Relaxed structures: amorphous Si0.7P0.3O1.84N0.2 on GaN

The learned potential PET-MAD made the insulator by melting and quenching. DFT then relaxed each cell, the stacks only partly.

A cell of the glass alone (N7O69P11Si26), relaxed in r2SCAN:
113
Lattice="11.6038 0.0604 0.4854 0.0604 11.9099 -0.2933 0.4854 -0.2933 12.3291" pbc="T T T"
O 3.177 10.798 0.093
Si 3.276 0.534 0.17
O 1.749 1.112 0.228
O 7.077 8.348 0.199
O 7.625 3.889 0.344
O 11.349 11.463 0.493
O 4.561 8.428 0.724
Si 0.662 0.41 1.213
O 4.228 3.188 1.185
P 6.054 8.347 1.232
O 10.444 4.899 1.328
O 1.433 8.688 1.484
P 0.893 7.349 1.649
N 4.007 0.614 1.736
O 6.453 2.039 1.808
O 1.521 6.054 1.838
Si 3.149 11.098 1.791
Si 7.483 3.3 1.851
O 5.972 6.949 2.034
O 1.572 11.478 2.049
Si 4.854 2.011 2.135
O 8.412 6.641 2.127
O 10.926 7.389 2.119
Si 9.945 6.069 2.311
O 6.199 9.493 2.284
O 11.368 1.602 2.39
O 8.872 2.639 2.453
N 6.942 4.571 2.813
P 7.082 6.083 2.795
O 3.792 10.162 2.945
Si 10.152 2.129 3.255
Si 5.303 10.088 3.558
O 4.757 2.148 3.747
O 9.927 5.65 3.854
O 5.787 11.574 3.978
O 6.961 6.712 4.232
O 9.785 0.842 4.289
O 10.691 3.232 4.312
O 5.588 8.948 4.68
Si 5.614 1.227 4.753
O 7.133 1.843 4.89
Si 10.012 4.522 4.999
O 2.4 5.663 5.007
Si 6.008 7.521 5.302
O 2.496 0.178 5.409
O 8.547 4.054 5.576
O 4.62 6.746 5.641
P 10.115 0.748 5.798
O 9.782 11.227 5.934
Si 7.891 2.662 6.058
P 3.334 5.977 6.066
P 1.356 0.541 6.224
N 11.6 1.02 6.157
O 4.943 1.461 6.2
O 10.904 5.143 6.171
O 9.181 1.73 6.548
O 6.893 7.492 6.644
O 4.794 10.678 6.663
O 7.307 11.122 6.672
O 3.875 4.76 6.892
O 8.928 9.026 6.91
Si 8.801 10.603 7.089
N 11.823 7.769 7.232
O 6.909 2.775 7.333
Si 10.902 6.322 7.277
O 2.723 6.867 7.27
P 5.928 11.043 7.486
Si 5.538 1.924 7.617
O 9.31 6.537 7.587
Si 8.216 7.725 7.563
O 1.508 0.604 7.728
P 1.203 7.019 7.753
O 0.429 5.643 7.962
O 4.504 2.813 8.441
O 5.832 0.557 8.469
Si 4.131 4.378 8.46
O 6.247 10.09 8.643
O 9.196 11.071 8.561
O 5.403 5.223 9.004
O 7.747 8.022 9.079
O 3.15 9.487 9.098
Si 0.889 1.156 9.236
O 1.475 7.542 9.21
O 10.914 1.511 9.447
O 2.866 4.691 9.423
N 1.807 2.403 9.682
Si 6.904 9.185 9.822
P 2.367 8.643 9.982
O 0.966 -0.208 10.124
O 8.81 3.028 10.173
Si 9.177 11.01 10.201
P 2.036 3.725 10.433
Si 5.927 5.072 10.539
O 5.628 8.598 10.559
O 7.857 10.185 10.646
Si 9.936 1.951 10.696
O 7.511 5.277 10.653
O 10.498 10.235 10.716
O 1.261 9.283 10.852
O 3.166 7.79 11.038
O 9.114 0.587 11.093
O 5.625 3.573 11.066
N 0.905 4.627 11.079
Si 8.569 4.216 11.254
Si 11.937 10.688 11.287
O 5.123 6.134 11.44
O 4.532 1.215 11.466
O 9.969 5.053 11.461
Si 4.728 7.684 11.499
O 3.09 3.533 11.601
Si 4.491 2.807 11.909
N 10.779 2.629 11.962
P 11.133 4.144 12.094

A cell of the glass alone (N7O69P11Si26), relaxed in r2SCAN:
113
Lattice="11.5353 -0.2023 0.1421 -0.2023 12.1952 -0.2088 0.1421 -0.2088 12.1428" pbc="T T T"
O 1.267 5.638 -0.006
O 2.957 9.682 0.131
O 10.451 6.303 0.199
N 3.909 0.226 0.268
Si 4.792 5.886 0.321
P 8.873 6.598 0.292
O 3.941 4.496 0.423
O 1.16 11.639 0.374
O 3.964 7.224 0.543
O 8.566 7.998 0.532
Si 4.297 8.852 0.646
P -0.167 10.837 0.624
P 0.188 6.042 0.889
Si 7.2 1.934 1.095
O 10.35 11.798 1.098
Si 0.12 3.324 1.349
O 8.626 1.348 1.458
O 1.712 3.166 1.488
O 8.555 5.619 1.531
O 5.928 5.77 1.49
P 4.477 0.798 1.57
O 6.027 0.999 1.633
Si 3.224 3.667 1.617
O 7.068 3.422 1.719
N -0.072 9.77 1.68
O 4.017 2.263 1.945
O 0.565 7.153 1.877
O 11.232 4.641 1.974
Si 7.189 4.99 2.065
N 4.874 9.377 2.065
Si 9.888 0.749 2.214
O 10.928 1.978 2.432
Si -0.023 8.468 2.676
O 4.318 -0.117 2.822
O 3.351 4.677 2.918
Si 5.03 10.678 2.969
O 6.668 11.291 2.996
O 10.02 7.743 3.311
O 8.617 9.742 3.331
O 9.209 0.034 3.559
O 7.279 5.133 3.725
P 8.002 11.07 3.693
O 0.877 8.594 4.023
P 9.224 8.531 4.439
Si 3.645 4.592 4.481
O 4.668 10.588 4.555
O 3.928 3.04 4.796
O 5.089 5.384 4.923
O 8.033 7.803 4.892
P 6.542 4.852 5.026
O 5.474 0.945 5.239
O 6.469 3.319 5.198
O 7.775 11.103 5.206
Si 0.293 9.312 5.387
N 10.184 9.289 5.401
O 2.479 5.133 5.452
O 1.177 10.655 5.575
Si 4.581 11.769 5.632
Si 5.134 2.428 5.657
O 7.3 5.414 6.235
O 3.346 0.066 6.302
Si 7.219 11.609 6.641
O 0.683 8.403 6.737
Si 1.765 11.615 6.736
O 7.756 1.019 6.772
O 5.637 11.368 6.815
Si 2.116 4.638 6.961
O 4.861 2.772 7.226
O 2.316 2.997 7.181
O 0.702 5.196 7.408
O 8.05 3.316 7.54
Si 8.09 4.93 7.636
N 0.983 0.377 7.726
P 8.566 1.831 7.842
O 9.618 5.369 7.758
O 2.634 10.509 7.761
O 8 10.858 7.814
N 10.047 1.601 7.884
O 3.466 4.824 7.945
P 3.603 3.209 8.12
Si 0.389 8.491 8.305
Si 11.04 5.416 8.584
Si 11.343 0.854 8.726
O 7.171 5.569 8.844
O 11.066 9.568 8.87
O 11.276 6.94 9.015
O 7.677 1.487 9.117
O 6.799 8.707 9.128
P 2.762 9.871 9.115
O 1.815 8.653 9.174
Si 7.592 10.164 9.215
O 4.172 9.286 9.26
O 3.69 2.671 9.457
O 0.328 2.277 9.566
O 10.714 -0.176 9.901
O 11.058 4.517 9.902
Si 10.412 10.472 10.036
O 6.294 10.864 9.965
Si 5.606 9.368 10.056
O 8.86 10.066 10.167
O 2.481 10.889 10.226
O 6.898 3.715 10.344
P 7.114 5.259 10.406
Si 7.829 2.383 10.453
O 9.348 2.771 10.624
Si 10.953 3.041 10.572
O 5.743 5.751 10.981
N 8.39 5.686 11.133
O 5.476 8.788 11.51
O 11.086 10.004 11.463
O 7.183 1.599 11.66
Si 2.765 11.008 11.893
O 11.331 2.8 12.12

A cell of the glass alone (N7O69P11Si26), relaxed in r2SCAN:
113
Lattice="11.691 -0.2201 0.2688 -0.2201 12.1234 0.2464 0.2688 0.2464 11.8455" pbc="T T T"
P 1.899 5.629 0.323
N 4.769 8.617 0.573
O 5.976 1.384 0.717
P 4.615 4.967 0.654
O 1.032 6.876 0.723
O 10.736 2.668 0.765
O 9.758 6.983 0.765
O 3.331 1.177 0.865
O 1.084 4.446 0.937
O 7.015 7.111 0.866
O 7.914 11.876 1.195
O 8.145 4.527 1.31
N 3.253 5.712 1.347
Si 1.504 8.342 1.281
Si -0.088 10.749 1.416
O 3.607 10.687 1.547
Si 7.163 5.781 1.746
O 0.218 9.196 1.743
O 5.654 5.118 1.839
Si 11.503 3.53 1.873
O 1.129 11.697 1.866
Si 2.736 11.992 1.959
O 10.163 10.872 2.299
O 10.508 4.609 2.543
Si 8.8 11.699 2.535
O 2.393 7.995 2.586
O 9.484 1.051 2.792
O 0.394 2.804 2.803
Si 8.909 4.535 2.767
Si 3.135 6.588 2.851
O 3.305 0.172 3.281
N 7.981 5.901 3.262
O 4.577 6.946 3.512
O 5.927 0.304 3.677
O 7.906 11.026 3.726
O 8.614 3.303 3.771
O 2.256 5.749 3.925
Si 4.458 0.79 4.183
Si 9.205 1.856 4.163
O 4.416 2.462 4.413
P 0.343 2.82 4.388
O 11.546 6.65 4.416
Si 7.958 6.852 4.645
O 6.576 7.73 4.685
O 9.187 7.908 4.657
O 0.214 4.337 4.789
Si 0.907 5.813 4.802
Si 6.999 11.888 4.768
O 8.162 0.997 5.025
O 1.434 2.101 5.02
O 10.598 2.051 4.991
P 5.128 7.192 4.96
Si 10.654 7.713 5.276
O 4.411 8.537 5.4
O 11.496 9.085 5.481
N 4.49 0.585 5.932
O 5.036 6.046 5.852
Si 4.778 2.265 5.981
O 8.034 5.904 5.967
O 2.336 9.604 6.009
O 6.459 11.146 6.104
O 6.431 2.664 6.254
O 1.167 6.268 6.336
Si 0.759 9.716 6.471
O 10.465 7.026 6.749
P 3.578 8.946 6.718
O 0.477 11.243 6.853
Si 5.177 11.538 7.042
O 4.37 10.154 7.292
O 4.513 3.149 7.402
Si 0.154 7.058 7.35
Si 7.942 5.615 7.531
P 6.079 3.266 7.647
O 0.601 8.587 7.642
O 3.354 7.872 7.66
O 6.603 4.673 7.826
O 10.549 0.887 7.898
O 9.197 4.784 8.079
O 11.358 3.312 8.392
O 7.603 6.905 8.423
Si 11.615 11.846 8.409
N 1.092 1.214 8.542
O 5.533 12.159 8.482
O 8.274 9.34 8.628
P 11.45 1.801 8.838
O 6.585 2.416 8.794
O 11.466 5.92 8.89
Si 10.531 4.609 8.986
P 7.92 8.131 9.339
N 10.963 10.689 9.412
Si 5.998 0.953 9.523
O 9.126 7.478 10.24
O 10.737 1.815 10.252
O 6.723 8.21 10.304
O 7.236 0.475 10.435
O 4.803 1.585 10.378
O 10.108 4.303 10.513
O 2.482 5.727 10.762
O 11.421 8.524 10.847
P 10.989 10.111 10.78
O 4.311 10.911 10.886
Si 10.078 2.875 11.293
O 5.378 6.253 11.424
P 9.987 8.067 11.432
O 9.569 9.632 11.489
O 8.614 2.357 11.653
Si 6.017 7.778 11.737
Si 7.616 1.099 11.894
Si 4.814 2.168 11.917
O 11.738 10.896 11.887
N 4.673 3.809 11.983
O 2.567 9.41 11.986
P 4.076 10.039 12.048

A cell of the glass alone (N7O69P11Si26), relaxed in r2SCAN:
113
Lattice="11.6309 0.181 -0.0277 0.181 11.7371 0.1083 -0.0277 0.1083 11.8219" pbc="T T T"
O 1.017 9.702 0.334
O 0.399 5.02 0.375
O 8.746 8.142 0.807
O 5.417 10.005 0.937
Si 1.712 5.733 0.966
P 4.429 8.731 0.977
O 4.266 3.797 1.074
O 9.602 4.902 1.116
Si 5.832 11.548 1.11
O 0.581 1.745 1.182
O 7.155 5.398 1.204
O 4.318 0.622 1.38
O 1.435 7.243 1.363
Si 1.561 8.853 1.62
O 3.137 9.26 1.8
N 5.17 7.676 1.916
P 8.437 5.111 2.132
O 2.235 4.758 2.199
O 11.24 11.522 2.249
O 6.967 11.809 2.244
P 8.725 8.05 2.269
P 3.47 3.801 2.429
Si 0.505 0.749 2.474
O 1.977 0.106 2.682
Si 3.44 0.824 2.75
O 8.727 6.52 2.789
O 7.407 8.647 2.938
O 0.623 9.181 2.853
N 3.157 2.43 2.989
O 9.952 8.639 2.984
O 8.247 4.036 3.08
Si 10.791 10.172 3.182
P 5.88 8.06 3.256
O 9.212 10.858 3.306
O 4.374 4.617 3.423
Si 7.852 11.559 3.567
O 0.061 1.595 3.82
O 5.165 9.344 3.877
O 4.441 11.801 4.066
O 8.032 1.276 4.255
N 6.04 6.991 4.347
O 11.22 10.489 4.745
O 6.925 10.952 4.749
Si 5.341 10.671 4.79
Si 4.326 4.203 5.003
Si 11.375 2.017 5.343
O 5.483 3.149 5.398
O 2.803 3.838 5.367
O 9.768 2.35 5.601
P 8.5 1.521 5.678
Si 5.415 6.789 5.819
O 2.145 10.755 5.804
O 3.231 1.385 6.038
O 0.422 3.131 6.018
O 8.456 5.137 6.024
O 4.619 5.407 6.004
Si 0.518 10.714 5.976
O 0.017 0.526 6.283
O 4.167 7.788 6.34
N 4.823 10.679 6.452
O 7.472 2.157 6.581
Si 1.748 3.849 6.557
Si 3.338 11.497 6.569
O 9.03 11.93 6.564
Si 6.072 2.999 6.916
O 1.432 5.383 6.994
O 6.616 6.709 6.969
P 7.616 5.516 7.147
O 0.232 9.636 7.148
O 7.231 10.167 7.465
P 3.538 1.811 7.554
O 6.682 4.335 7.667
N 4.996 2.19 7.877
N 2.414 2.976 7.948
P 3.891 8.055 7.864
O 2.656 9.05 7.895
Si 5.641 10.092 7.916
Si 8.373 11.208 7.873
O 3.041 0.36 8.061
O 8.463 5.988 8.395
Si 1.713 6.14 8.395
Si 1.082 9.014 8.353
O 3.268 6.723 8.452
N 5.145 8.628 8.517
O 0.757 7.435 8.615
O 9.53 10.301 8.643
O 7.701 0.481 8.952
O 5.583 11.094 9.224
O 1.489 4.965 9.486
Si 2.229 3.512 9.592
O 0.818 9.967 9.608
Si 8.843 6.539 9.85
O 9.277 8.133 9.756
P 9.19 9.633 10.016
Si 6.85 11.477 10.114
O 3.678 3.735 10.285
O 10.073 5.709 10.444
O 1.428 2.459 10.507
O 7.794 10.078 10.466
O 7.537 6.53 10.795
O 11.51 0.57 10.883
O 7.556 3.996 11.003
O 10.255 10.102 11.001
Si 0.198 10.513 10.99
O 10.666 3.216 11.238
O 5.449 5.461 11.209
O 6.291 0.406 11.4
Si 0.207 1.909 11.433
Si 4.052 4.725 11.499
P 6.955 5.242 11.469
O 4 8.429 11.452
Si 10.568 4.776 11.68
O 2.871 5.78 11.698

A cell of the glass alone (N7O69P11Si26), relaxed in r2SCAN:
113
Lattice="11.6133 0.2279 0.0712 0.2279 11.8824 -0.0152 0.0712 -0.0152 11.8408" pbc="T T T"
O 8.591 7.737 0.262
Si 0.31 0.915 0.386
Si 5.915 10.071 0.424
Si 2.202 6.75 0.636
O 8.93 0.914 0.932
O 9.578 3.365 0.874
O 6.369 6.518 0.943
Si 11.153 3.786 1.035
O 4.832 4.326 1.009
O 11.535 11.672 1.026
O 3.711 6.765 1.126
N 4.057 1.688 1.204
Si 9.957 11.367 1.181
O 7.173 2.739 1.276
P 3.664 3.306 1.281
O 5.544 11.411 1.26
O 0.305 2.183 1.365
Si 7.417 7.678 1.408
P 8.549 2.334 1.458
Si 5.007 5.906 1.543
O 6.84 9.162 1.467
O 1.149 6.715 1.837
O 11.355 4.82 2.22
O 2.761 3.823 2.312
Si 4.589 0.291 2.484
O 9.633 10.73 2.594
O 8.096 7.283 2.811
Si 0.253 5.906 2.943
O 9.009 2.091 2.976
O 2.984 0.283 3.057
O 5.13 6.007 3.128
O 5.621 1.203 3.388
O 10.614 7.021 3.531
O 11.512 0.814 3.569
O 4.877 10.734 3.648
Si 9.141 7.484 4.023
O 2.408 9.87 4.057
Si 9.14 10.597 4.108
P 3.391 10.942 4.073
O 1.126 5.481 4.242
O 7.723 11.335 4.28
P 8.764 2.744 4.398
O 8.786 4.19 4.417
O 9.16 9.048 4.496
Si 6.56 0.726 4.602
Si 4.796 5.985 4.68
P 10.862 0.775 4.858
O 7.5 2.041 4.95
O 4.709 4.414 5.084
O 3.354 6.611 5.082
O 10.167 11.418 5.114
O 9.951 2.062 5.209
O 8.626 6.679 5.327
O 5.976 6.733 5.485
Si 1.981 5.897 5.553
O 3.438 11.601 5.557
O 5.743 0.472 5.971
O 0.205 0.59 6
O 3.732 2.216 6.109
Si 7.355 6.368 6.249
Si 4.207 0.704 6.36
Si 3.971 3.78 6.355
O 1.041 6.886 6.445
N 2.438 4.55 6.62
O 7.191 4.804 6.771
Si 0.382 0.977 7.548
O 7.508 7.219 7.617
O 1.117 2.395 7.676
O 4.935 4.029 7.653
Si 0.261 6.579 7.819
Si 1.407 3.965 7.852
O 4.073 0.578 7.996
P 6.469 4.172 8.032
O 11.747 5.181 8.024
O 10.38 7.434 7.984
O 1.464 11.6 8.129
O 11.35 9.643 8.266
O 10.598 1.28 8.423
O 7.068 2.93 8.488
Si 10.199 8.723 8.984
N 4.855 10.139 8.974
Si 0.784 10.376 8.953
O 6.407 5.347 9.084
Si 7.151 6.808 9.14
O 1.204 7.092 9.078
P 4.495 11.578 9.239
O 8.895 9.618 9.325
O 2.056 4.001 9.405
N 3.723 7.617 9.518
O 1.927 9.464 9.588
O 6.336 7.955 9.837
Si 10.335 0.703 9.916
P 2.28 7.952 9.856
O 8.795 0.27 10.047
O 8.557 6.514 9.951
Si 4.886 8.736 10.092
O 11.477 11.254 10.151
N 4.074 0.634 10.481
O 10.483 8.009 10.46
Si 8.556 10.669 10.575
P 1.893 4.049 10.923
O 11.074 1.639 11.019
P 9.532 6.927 11.108
O 7.057 10.625 11.081
O 0.438 3.82 11.338
O 1.812 7.837 11.373
N 2.986 3.014 11.549
O 2.299 5.389 11.486
P 3.325 1.341 11.646
N 4.724 9.258 11.632
O 10.282 5.824 11.703
O 1.945 0.61 11.777
O 9.524 10.374 11.856

A cell of the glass alone (N7O69P11Si26), relaxed in r2SCAN:
113
Lattice="12.1534 -0.0774 0.1034 -0.0774 11.7579 -0.1575 0.1034 -0.1575 11.8397" pbc="T T T"
O 6.274 9.684 0.22
O 8.389 11.326 0.17
Si 9.759 10.465 0.306
N 12.031 2.318 0.421
Si 6.447 8.096 0.379
O 11.15 11.282 0.535
O 1.01 7.325 0.805
O 7.922 7.52 0.846
Si 0.404 10.667 0.833
Si 8.14 5.891 0.85
Si 6.935 11.021 0.861
O 6.103 0.586 1.043
O 2.33 3.985 0.989
O 4.572 2.787 1.24
N 11.667 2.612 1.408
O 9.565 5.65 1.538
O 5.452 7.413 1.484
O 1.506 11.639 1.513
O 6.948 5.233 1.717
O 9.556 9.669 1.722
P 3.516 3.815 1.8
O 0.116 9.47 1.899
O 4.316 5.147 2.016
Si 5.248 1.521 2.055
Si 0.5 7.936 2.229
Si 5.657 6.007 2.299
O 7.174 10.511 2.417
O 4 0.609 2.537
Si 2.637 11.506 2.652
O 11.447 6.946 2.876
O 3.095 9.977 2.913
Si 8.678 10.288 2.922
Si 10.149 6.016 2.986
N 6.125 2.194 3.311
O 3.221 3.304 3.279
O 9.198 0.105 3.384
O 1.573 7.968 3.446
O 10.486 4.547 3.632
O 5.893 6.112 3.904
O 9.085 6.779 3.931
N 11.574 0.579 4.044
Si 2.863 8.783 4.007
O 1.977 0.395 4.168
O 4.029 7.707 4.208
O 8.951 9.418 4.223
P 10.077 0.777 4.43
O 9.686 2.301 4.355
P 6.307 2.708 4.742
P 0.608 0.318 4.866
Si 3.46 3.646 4.858
P 10.342 3.678 4.896
O 3.668 5.225 4.976
Si 4.708 6.452 4.972
Si 9.056 7.993 5
O 11.882 3.251 5.061
O 0.371 10.693 5.346
O 7.261 0.484 5.51
N 2.853 9.603 5.527
N 4.669 2.716 5.572
O 2.055 3.321 5.634
O 5.661 9.585 5.705
O 4.497 0.146 5.799
O 9.735 0.219 5.86
O 7.725 7.935 5.9
O 10.366 7.987 5.92
O 9.659 4.217 6.045
O 0.709 1.323 6.091
P 0.683 2.915 6.143
Si 4.306 10.362 6.107
Si 1.415 9.892 6.389
O 5.206 6.665 6.489
P 8.213 0.133 6.583
O 0.634 8.537 6.634
Si 6.914 9.132 6.63
Si 4.629 1.474 6.769
O 7.982 10.366 6.844
Si 11.398 7.749 7.134
O 11.638 6.163 7.337
O 0.258 3.377 7.459
O 1.926 5.733 7.549
O 5.957 1.734 7.634
O 1.624 10.973 7.563
O 4.148 10.46 7.72
O 8.388 0.942 7.833
O 3.409 1.242 7.874
Si 5.602 7.02 8.028
O 6.296 8.505 7.987
P 0.612 5.472 8.179
Si 3.013 11.499 8.263
O 10.905 8.458 8.505
O 6.793 6.046 8.607
O 4.249 6.968 8.944
P 6.865 1.431 9.003
O 9.304 3.914 9.135
O 2.081 8.727 9.092
O 6.418 0.124 9.542
O 9.051 7.219 9.732
Si 3.033 7.571 9.8
Si 7.641 6.441 9.942
O 2.872 11.237 9.852
Si 10.43 8.041 9.988
Si 2.417 9.765 10.354
P 8.899 3.815 10.529
O 1.988 6.496 10.486
O 6.484 7.295 10.733
O 11.73 7.34 10.736
O 3.524 8.685 10.949
O 10.056 9.315 10.897
N 8.119 5.173 11.05
P 0.634 6.431 11.322
O 1.159 9.925 11.326
O 9.091 2.833 11.588
O 12.216 5.038 11.622
